Relaxed point defects in Ni3Mg2O6 (C2/m)

Each is one defect in a periodic cell, named by the atoms that it adds and removes. Nearby atoms may have rearranged, and its site needn't be the most stable one. Unless it was free, the lattice is the bulk crystal's, which may come from another functional.

One O vacancy (Mg16Ni24O47), relaxed in r2SCAN:
87
Lattice="5.1466 -8.6287 -0.0833 0 -17.2575 0 13.8873 -17.2575 -9.7471" pbc="T T T"
Ni 16.478 -37.444 -9.784
Ni 16.47 -34.506 -9.779
Ni 16.392 -31.563 -9.756
Ni 16.474 -28.805 -9.786
Ni 16.498 -25.878 -9.782
Ni 13.903 -27.272 -9.745
Ni 13.902 -18.636 -9.738
O 17.38 -38.84 -8.74
O 17.205 -36.11 -8.704
O 14.794 -34.536 -8.655
O 17.122 -32.886 -8.688
O 17.29 -30.199 -8.743
O 14.628 -28.625 -8.665
O 17.197 -27.473 -8.693
O 14.758 -25.884 -8.703
O 17.257 -24.26 -8.705
O 14.617 -23.169 -8.655
O 14.62 -19.997 -8.661
Mg 15.566 -36.002 -7.4
Mg 13.01 -28.731 -7.355
Mg 15.55 -24.441 -7.401
Mg 12.985 -23.028 -7.361
Mg 12.995 -20.114 -7.355
Mg 12.859 -31.628 -7.272
Mg 10.475 -24.536 -7.269
Mg 10.428 -18.722 -7.313
O 8.826 -24.252 -6.084
O 11.322 -31.797 -6.016
O 11.377 -28.617 -6.036
O 8.795 -27.479 -5.993
O 11.253 -25.906 -5.977
O 11.364 -23.168 -6.046
O 8.668 -21.573 -5.971
O 11.369 -19.983 -6.036
O 8.803 -18.849 -5.995
O 11.236 -17.257 -5.988
O 8.785 -15.668 -5.994
O 8.663 -12.943 -5.948
Ni 9.518 -28.811 -4.911
Ni 9.513 -25.883 -4.92
Ni 6.918 -24.504 -4.85
Ni 9.534 -22.955 -4.94
Ni 6.947 -21.565 -4.858
Ni 9.527 -20.186 -4.915
Ni 6.952 -18.651 -4.863
Ni 9.514 -17.261 -4.907
Ni 6.952 -15.876 -4.864
Ni 9.512 -14.33 -4.909
Ni 6.95 -12.945 -4.87
Ni 6.945 -10.017 -4.868
O 10.375 -30.192 -3.879
O 10.241 -24.298 -3.855
O 10.375 -21.577 -3.881
O 10.243 -27.471 -3.829
O 7.801 -25.875 -3.837
O 7.665 -23.167 -3.792
O 7.679 -19.982 -3.78
O 10.251 -18.856 -3.831
O 7.801 -17.259 -3.831
O 10.252 -15.668 -3.826
O 7.68 -14.543 -3.786
O 7.673 -11.349 -3.784
Mg 6.034 -23.01 -2.478
Mg 6.047 -20.097 -2.475
Mg 6.069 -14.415 -2.483
Mg 6.049 -11.486 -2.464
Mg 3.473 -18.707 -2.429
Mg 3.476 -15.771 -2.418
Mg 3.483 -10.084 -2.418
Mg 3.509 -7.165 -2.402
O 4.415 -23.049 -1.198
O 4.425 -19.974 -1.162
O 4.487 -14.544 -1.197
O 4.429 -11.358 -1.156
O 1.858 -18.846 -1.118
O 4.298 -17.248 -1.119
O 1.816 -15.635 -1.091
O 1.721 -12.933 -1.073
O 1.847 -10.216 -1.116
O 4.279 -8.673 -1.144
O 1.879 -7.036 -1.114
O 1.736 -4.309 -1.07
Ni 5.178 -21.574 -0.121
Ni 5.143 -12.959 -0.087
Ni 2.619 -5.69 -0.056
Ni 0.071 -15.81 -0.009
Ni 0.028 -7.239 -0.014
